Relaxed structures: P42/mnm RuO2(101) on Fm-3m PbF2(110)

4 cells of RuO2(101) on 4 of PbF2(110), with [1-1-1] along [1-1-2]; the film is strained by +3.0% and −2.0% in the plane and −0.3% along its normal. The learned potential PET-MAD placed the film on the substrate, for up to three pairs of terminations. DFT then relaxed up to 6 Å on each side of the interface, with the rest of the substrate held and the rest of the film rigid, and the same atoms of each slab alone.

The interface (72 F, 80 O, 36 Pb and 40 Ru atoms), relaxed in r2SCAN+rVV10:
228
Lattice="4.1675 5.8937 0 -12.5025 5.8937 0 0 0 43.2" pbc="T T F"
F -6.251 4.497 6.639
F -2.084 4.497 6.639
F 2.084 4.497 6.639
Pb -8.353 5.891 6.597
Pb -4.185 5.891 6.597
Pb -0.018 5.891 6.597
Pb 4.15 5.891 6.597
F -6.251 10.391 6.639
F -2.082 1.389 6.661
F -10.417 7.282 6.661
F -6.25 7.282 6.661
F -2.082 7.282 6.661
F -0.001 1.4 8.502
Pb -2.087 2.947 8.478
Pb 2.08 2.947 8.478
F -8.339 4.49 8.496
F -4.171 4.49 8.496
F -0.004 4.49 8.496
F -8.336 7.294 8.502
F -4.168 7.294 8.502
F -0.001 7.294 8.502
Pb -6.255 8.841 8.478
Pb -2.087 8.841 8.478
F -8.339 10.384 8.496
F -2.084 1.457 10.715
F -6.248 4.429 10.708
F -2.081 4.429 10.708
F 2.087 4.429 10.708
Pb -8.34 5.891 10.722
Pb -4.172 5.891 10.722
Pb -0.005 5.891 10.722
Pb 4.163 5.891 10.722
F -10.419 7.351 10.715
F -6.252 7.351 10.715
F -2.084 7.351 10.715
F -6.248 10.323 10.708
F 0 1.473 12.78
Pb -6.251 2.947 12.78
Pb -2.084 2.947 12.78
Pb 2.084 2.947 12.78
F -8.335 4.42 12.78
F -4.168 4.42 12.78
F 0 4.42 12.78
F -8.335 7.367 12.78
F -4.168 7.367 12.78
F 0 7.367 12.78
Pb -6.251 8.841 12.78
F -8.335 10.314 12.78
Pb 0 0 14.863
F -2.084 1.473 14.863
F -6.251 4.42 14.863
F -2.084 4.42 14.863
F 2.084 4.42 14.863
Pb -8.335 5.894 14.863
Pb -4.168 5.894 14.863
Pb 0 5.894 14.863
F -10.419 7.367 14.863
F -6.251 7.367 14.863
F -2.084 7.367 14.863
F -6.251 10.314 14.863
F 0 1.473 16.947
Pb -6.251 2.947 16.947
Pb -2.084 2.947 16.947
Pb 2.084 2.947 16.947
F -8.335 4.42 16.947
F -4.168 4.42 16.947
F 0 4.42 16.947
F -8.335 7.367 16.947
F -4.168 7.367 16.947
F 0 7.367 16.947
Pb -6.251 8.841 16.947
F -8.335 10.314 16.947
F -6.255 10.369 18.94
F -6.166 4.431 19.019
Pb -12.449 5.897 19.008
Pb -8.385 5.851 19.026
Pb -4.164 5.87 19.017
F -10.436 7.361 19.005
F -2.134 1.576 19.086
F -2.025 4.359 19.141
F 2.018 4.365 19.102
Pb 0.03 5.966 19.12
F -6.233 7.401 19.072
F -1.954 7.509 19.123
F -0.003 1.627 20.907
F -8.467 4.227 20.901
F -4.125 7.511 20.883
F -8.156 10.103 20.859
Pb -6.219 2.951 21.115
Pb -2.014 3.015 21.142
Pb 2.124 3.099 21.101
F -4.023 4.481 21.122
F -8.521 7.341 21.077
F 0.285 7.425 21.197
Pb -6.358 8.5 21.201
F -0.03 4.484 21.26
F -6.353 5.974 21.94
F -1.982 6.601 21.925
F 2.289 5.369 21.963
Pb -12.143 5.956 22.906
Pb -3.98 6.135 22.898
Pb -8.43 5.488 22.959
Pb 0.33 5.836 23.163
F -3.433 9.383 23.604
F -6.318 9.655 23.643
F 1.148 2.225 23.722
F -2.316 4.801 23.684
F -1.561 0.968 23.938
O -7.225 6.308 24.924
O -1.979 7.731 24.932
O -8.28 10.746 24.927
O -3.641 2.962 25.006
O 1.552 4.592 24.986
O -9.93 6.005 25.038
O -0.879 3.383 25.064
O -4.698 7.435 25.066
Ru 0.801 2.972 25.654
Ru -2.374 4.194 25.685
Ru -5.556 5.9 25.727
Ru -0.368 7.392 25.741
Ru -3.409 8.677 25.66
Ru -6.547 10.287 25.654
Ru 2.824 5.836 25.755
Ru -8.661 7.229 25.769
O 0.041 1.249 26.409
O -6.247 4.181 26.379
O -1.04 5.665 26.422
O -7.268 8.614 26.392
O -4.776 9.847 26.428
O -3.721 5.377 26.453
O 1.454 6.905 26.509
O -9.978 8.411 26.461
O 0.71 3.768 27.423
O -10.76 5.212 27.422
O -3.066 7.993 27.447
O -4.508 2.304 27.494
O -2.026 3.565 27.49
O 3.197 5.058 27.482
O -8.251 6.511 27.496
O -5.531 6.716 27.471
Ru -2.747 1.908 28.24
Ru -5.893 3.4 28.197
Ru -9 4.841 28.2
Ru -0.66 4.861 28.194
Ru -12.106 6.347 28.199
Ru -3.77 6.319 28.201
Ru -6.918 7.826 28.198
Ru -10.031 9.294 28.221
O -10.763 7.63 28.95
O -5.563 9.099 28.95
O -0.978 1.539 28.995
O -7.236 4.488 28.993
O -4.526 4.678 28.955
O -2.02 5.957 28.988
O 0.682 6.145 28.964
O -8.271 8.914 28.996
O -5.515 2.625 30.009
O -2.792 2.821 29.989
O -0.298 4.092 29.997
O 2.415 4.299 29.982
O -11.755 5.57 30.005
O -9.051 5.762 29.97
O -6.549 7.046 30.01
O -3.833 7.238 29.96
Ru -4.155 3.917 30.748
Ru 1.054 5.391 30.748
Ru -10.406 6.864 30.748
Ru -5.197 8.338 30.748
Ru -1.03 2.444 30.75
Ru -7.281 5.391 30.75
Ru -2.072 6.864 30.75
Ru -8.323 9.811 30.75
O 0.718 2.062 31.523
O -5.534 5.009 31.523
O -2.795 5.191 31.5
O -0.324 6.482 31.523
O 2.414 6.665 31.5
O -9.046 8.138 31.5
O -6.576 9.429 31.523
O -3.837 9.612 31.5
O -3.785 3.152 32.529
O -1.073 3.339 32.504
O 1.424 4.626 32.529
O -10.037 6.099 32.529
O -7.325 6.286 32.504
O -4.827 7.573 32.529
O -2.115 7.76 32.504
O -8.366 10.707 32.504
Ru 0.678 2.986 33.282
Ru -2.434 4.414 33.304
Ru -5.573 5.933 33.282
Ru 2.775 5.888 33.304
Ru -8.686 7.361 33.304
Ru -0.364 7.407 33.282
Ru -3.476 8.835 33.304
Ru -6.615 10.354 33.282
O -0.053 1.307 34.016
O -6.304 4.254 34.016
O -3.813 5.526 34.046
O -1.095 5.728 34.016
O 1.397 7 34.046
O -10.064 8.473 34.046
O -7.346 8.674 34.016
O -4.855 9.947 34.046
O -4.588 2.431 35.03
O 0.621 3.904 35.03
O -10.839 5.378 35.03
O -5.63 6.851 35.03
O -2.086 3.614 35.094
O 3.123 5.087 35.094
O -8.337 6.561 35.094
O -3.128 8.034 35.094
Ru 0.321 0.659 35.783
Ru -2.788 1.894 35.795
Ru -5.93 3.606 35.783
Ru -9.04 4.841 35.795
Ru -0.721 5.079 35.783
Ru -3.83 6.315 35.795
Ru -6.972 8.026 35.783
Ru -10.082 9.262 35.795
O -1.142 1.483 36.547
O -7.393 4.43 36.547
O -4.697 4.808 36.479
O -2.184 5.903 36.547
O 0.513 6.282 36.479
O -10.948 7.755 36.479
O -8.435 8.85 36.547
O -5.739 9.228 36.479

The strained slab of P42/mnm RuO2(101) alone (80 O and 40 Ru atoms), relaxed in r2SCAN+rVV10:
120
Lattice="4.1675 5.8937 0 -12.5025 5.8937 0 0 0 25.6" pbc="T T F"
O -0.933 3.377 7.011
O -7.184 6.324 7.011
O -1.975 7.797 7.011
O -8.226 10.744 7.011
O -3.627 2.995 7.079
O 1.583 4.468 7.079
O -9.878 5.942 7.079
O -4.668 7.415 7.079
Ru 0.709 2.97 7.759
Ru -2.395 4.199 7.779
Ru 2.814 5.672 7.779
Ru -5.542 5.917 7.759
Ru -8.647 7.146 7.779
Ru -0.333 7.391 7.759
Ru -3.437 8.619 7.779
Ru -6.584 10.338 7.759
O 0.018 1.249 8.459
O -6.234 4.195 8.458
O -3.733 5.386 8.523
O -1.024 5.669 8.459
O 1.477 6.859 8.523
O -9.984 8.333 8.523
O -7.275 8.616 8.459
O -4.775 9.806 8.523
O -4.478 2.304 9.503
O -1.981 3.561 9.541
O 0.732 3.777 9.503
O 3.228 5.034 9.541
O -10.729 5.251 9.503
O -8.233 6.507 9.541
O -5.519 6.724 9.503
O -3.023 7.981 9.541
Ru -5.864 3.4 10.247
Ru -0.654 4.873 10.247
Ru -12.115 6.347 10.247
Ru -6.906 7.82 10.247
Ru -2.726 1.893 10.265
Ru -8.977 4.84 10.265
Ru -3.768 6.313 10.265
Ru -10.019 9.26 10.265
O -0.97 1.53 11.048
O -7.222 4.476 11.048
O -4.513 4.676 11.012
O -2.012 5.95 11.048
O 0.696 6.15 11.012
O -10.764 7.623 11.012
O -8.264 8.897 11.048
O -5.555 9.097 11.012
O -2.783 2.816 12.025
O 2.427 4.289 12.025
O -9.034 5.763 12.025
O -3.825 7.236 12.025
O -5.495 2.614 12.056
O -0.286 4.088 12.056
O -11.746 5.561 12.056
O -6.537 7.035 12.056
Ru -1.021 2.436 12.802
Ru -4.146 3.91 12.8
Ru -7.272 5.383 12.802
Ru 1.064 5.384 12.8
Ru -10.397 6.857 12.8
Ru -2.063 6.857 12.802
Ru -5.188 8.33 12.8
Ru -8.314 9.804 12.802
O 0.727 2.054 13.575
O -5.524 5.001 13.575
O -2.786 5.184 13.552
O -0.315 6.475 13.575
O 2.424 6.657 13.552
O -9.037 8.131 13.552
O -6.566 9.422 13.575
O -3.828 9.604 13.552
O -3.776 3.145 14.582
O -1.064 3.332 14.556
O 1.433 4.619 14.582
O -10.027 6.092 14.582
O -7.315 6.279 14.556
O -4.818 7.566 14.582
O -2.106 7.753 14.556
O -8.357 10.699 14.556
Ru 0.687 2.979 15.334
Ru -5.564 5.926 15.334
Ru -0.355 7.399 15.334
Ru -6.606 10.346 15.334
Ru -2.425 4.407 15.356
Ru 2.784 5.88 15.356
Ru -8.676 7.354 15.356
Ru -3.467 8.827 15.356
O -0.044 1.3 16.068
O -6.295 4.247 16.068
O -3.803 5.519 16.098
O -1.086 5.72 16.068
O 1.406 6.993 16.098
O -10.055 8.466 16.098
O -7.337 8.667 16.068
O -4.845 9.94 16.098
O -4.579 2.424 17.082
O -2.077 3.607 17.146
O 0.631 3.897 17.082
O 3.133 5.08 17.146
O -10.83 5.371 17.082
O -8.328 6.553 17.146
O -5.621 6.844 17.082
O -3.118 8.027 17.146
Ru 0.331 0.652 17.835
Ru -2.779 1.887 17.847
Ru -5.921 3.599 17.835
Ru -9.03 4.834 17.847
Ru -0.711 5.072 17.835
Ru -3.821 6.308 17.847
Ru -6.962 8.019 17.835
Ru -10.072 9.254 17.847
O -4.687 4.801 18.531
O 0.522 6.274 18.531
O -10.939 7.748 18.531
O -5.729 9.221 18.531
O -1.133 1.476 18.599
O -7.384 4.423 18.599
O -2.175 5.896 18.599
O -8.426 8.843 18.599
